Relaxed structures: Fm-3m Ag(110) on P3221 SiO2(01-11)

6 cells of Ag(110) on 2 of SiO2(01-11), with [1-1-2] along [2-1-10]; the film is strained by −2.5% and −3.3% in the plane and +3.4% along its normal. The learned potential PET-MAD placed the film on the substrate, for up to three pairs of terminations. DFT then relaxed up to 6 Å on each side of the interface, with the rest of the substrate held and the rest of the film rigid, and the same atoms of each slab alone.

The interface (Ag48O72Si36), relaxed in r2SCAN+rVV10:
156
Lattice="4.874 0 0 0 13.6808 0 0 0 44.8" pbc="T T F"
O 3.545 5.478 7.008
O 1.108 12.318 7.008
O 1.809 3.472 7.807
O 4.245 10.313 7.807
Si 2.731 4.816 8.122
Si 0.294 11.656 8.122
O 4.761 1.616 8.272
O 2.324 8.456 8.272
Si 1.31 2.265 8.692
Si 3.747 9.106 8.692
O 2.303 0.99 8.821
O 4.74 7.83 8.821
O 1.646 5.864 8.911
O 4.083 12.705 8.911
Si 3.807 0.562 8.977
Si 1.37 7.403 8.977
O 3.58 4.306 9.48
O 1.143 11.146 9.48
O 1.1 2.708 10.253
O 3.537 9.549 10.253
O 4.152 0.84 10.923
O 1.715 7.68 10.923
Si 3.594 4.703 11.011
Si 1.157 11.543 11.011
O 4.586 5.973 11.295
O 2.149 12.813 11.295
Si 0.173 2.236 11.445
Si 2.61 9.077 11.445
O 2.179 5.136 11.646
O 4.616 11.976 11.646
O 4.017 3.386 11.874
Si 1.16 6.329 11.865
O 1.58 10.226 11.874
Si 3.597 13.17 11.865
O 1.107 1.922 12.7
O 3.544 8.762 12.7
O 1.107 6.646 13.441
O 3.544 13.487 13.441
Si 1.132 2.183 14.296
Si 3.569 9.024 14.296
O 4.112 5.115 14.444
O 1.675 11.955 14.444
O 2.092 3.444 14.617
O 4.529 10.285 14.617
Si 0.173 6.402 14.732
Si 2.61 13.242 14.732
O 4.529 2.519 14.847
O 2.092 9.36 14.847
O 1.675 0.849 15.019
O 4.112 7.689 15.019
Si 3.569 3.78 15.167
Si 1.132 10.621 15.167
O 1.107 6.158 16.022
O 3.544 12.998 16.022
O 3.544 4.042 16.763
O 1.107 10.882 16.763
Si 1.132 6.419 17.618
Si 3.569 13.259 17.618
O 1.675 2.51 17.766
O 4.112 9.351 17.766
O 4.529 0.84 17.938
O 2.092 7.68 17.938
Si 2.61 3.797 18.053
Si 0.173 10.638 18.053
O 4.529 6.755 18.168
O 2.092 13.595 18.168
O 1.675 5.085 18.34
O 4.112 11.925 18.34
Si 1.132 1.176 18.489
Si 3.569 8.016 18.489
O 3.544 3.553 19.344
O 1.107 10.393 19.344
O 1.107 1.437 20.084
O 3.544 8.277 20.084
Si 3.561 3.82 20.948
Si 1.162 10.675 20.942
O 1.634 6.746 21.058
O 4.517 5.087 21.231
O 2.136 11.931 21.241
O 4.18 13.604 21.207
Si 0.233 1.228 21.423
Si 2.584 8.018 21.356
O 2.087 4.168 21.512
O 4.556 10.999 21.474
O 4.144 2.505 21.675
O 1.693 9.33 21.652
Si 1.102 5.424 21.825
Si 3.601 12.245 21.856
O 1.293 1.072 22.634
O 3.489 7.716 22.65
O 1.02 5.703 23.407
O 3.557 12.42 23.451
Si 1.279 1.258 24.244
Si 3.489 8.072 24.222
O 1.526 11.009 24.338
O 4.449 9.343 24.462
O 4.616 1.568 24.633
O 2.208 2.498 24.748
Si 2.594 12.187 24.732
O 4.213 4.197 24.773
Si 0.267 5.542 24.84
O 2.018 8.43 24.787
O 4.052 6.776 25.02
O 1.755 13.579 24.962
Si 1.015 9.685 25.148
Si 3.723 2.754 25.328
O 1.276 5.592 26.059
O 3.355 11.814 26.084
Ag 3.024 6.521 27.327
Ag 4.776 8.782 27.444
Ag 1.489 10.939 27.403
Ag 1.546 3.983 27.488
Ag 4.502 1.994 27.565
Ag 3.029 13.369 27.594
Ag 3.88 4.231 28.948
Ag 0.603 6.461 28.859
Ag 2.317 8.717 28.913
Ag 3.919 11.02 28.948
Ag 2.175 1.88 29.03
Ag 0.605 13.303 28.956
Ag 1.431 4.187 30.425
Ag 3.05 6.466 30.36
Ag 4.718 8.727 30.41
Ag 1.473 11.011 30.397
Ag 4.66 1.905 30.482
Ag 3.062 13.297 30.45
Ag 3.868 4.199 31.909
Ag 0.628 6.464 31.899
Ag 2.261 8.732 31.913
Ag 3.894 11.002 31.909
Ag 0.631 13.284 31.942
Ag 2.244 1.905 31.952
Ag 4.692 1.897 33.394
Ag 1.443 4.178 33.394
Ag 3.067 6.458 33.394
Ag 4.692 8.738 33.394
Ag 1.443 11.018 33.394
Ag 3.067 13.298 33.394
Ag 2.256 1.901 34.875
Ag 3.88 4.182 34.875
Ag 0.631 6.462 34.875
Ag 2.256 8.742 34.875
Ag 3.88 11.022 34.875
Ag 0.631 13.302 34.875
Ag 4.689 1.899 36.402
Ag 1.44 4.179 36.402
Ag 3.064 6.459 36.402
Ag 4.689 8.739 36.402
Ag 1.44 11.019 36.402
Ag 3.064 13.3 36.402
Ag 2.251 1.9 37.811
Ag 3.875 4.18 37.811
Ag 0.626 6.46 37.811
Ag 2.251 8.74 37.811
Ag 3.875 11.02 37.811
Ag 0.626 13.3 37.811

The strained slab of Fm-3m Ag(110) alone (Ag48), relaxed in r2SCAN+rVV10:
48
Lattice="4.874 0 0 0 13.6808 0 0 0 24" pbc="T T F"
Ag 4.692 1.897 6.835
Ag 1.442 4.177 6.835
Ag 3.066 6.457 6.838
Ag 4.69 8.736 6.832
Ag 1.441 11.017 6.833
Ag 3.065 13.297 6.834
Ag 2.255 1.895 8.245
Ag 3.878 4.176 8.246
Ag 0.631 6.455 8.246
Ag 2.255 8.738 8.244
Ag 3.879 11.016 8.245
Ag 0.629 13.295 8.244
Ag 4.694 1.893 9.775
Ag 1.443 4.173 9.776
Ag 3.068 6.456 9.773
Ag 4.692 8.736 9.775
Ag 1.443 11.016 9.774
Ag 3.066 13.296 9.775
Ag 2.256 1.893 11.256
Ag 3.879 4.174 11.254
Ag 0.632 6.453 11.255
Ag 2.255 8.734 11.254
Ag 3.88 11.014 11.255
Ag 0.63 13.294 11.254
Ag 4.692 1.891 12.751
Ag 1.442 4.171 12.751
Ag 3.067 6.451 12.751
Ag 4.692 8.732 12.751
Ag 1.442 11.012 12.751
Ag 3.067 13.292 12.751
Ag 2.256 1.895 14.231
Ag 3.88 4.175 14.231
Ag 0.631 6.455 14.231
Ag 2.256 8.736 14.231
Ag 3.88 11.016 14.231
Ag 0.631 13.296 14.231
Ag 4.689 1.892 15.759
Ag 1.439 4.173 15.759
Ag 3.064 6.453 15.759
Ag 4.689 8.733 15.759
Ag 1.439 11.013 15.759
Ag 3.064 13.293 15.759
Ag 2.25 1.893 17.168
Ag 3.875 4.173 17.168
Ag 0.626 6.454 17.168
Ag 2.25 8.734 17.168
Ag 3.875 11.014 17.168
Ag 0.626 13.294 17.168
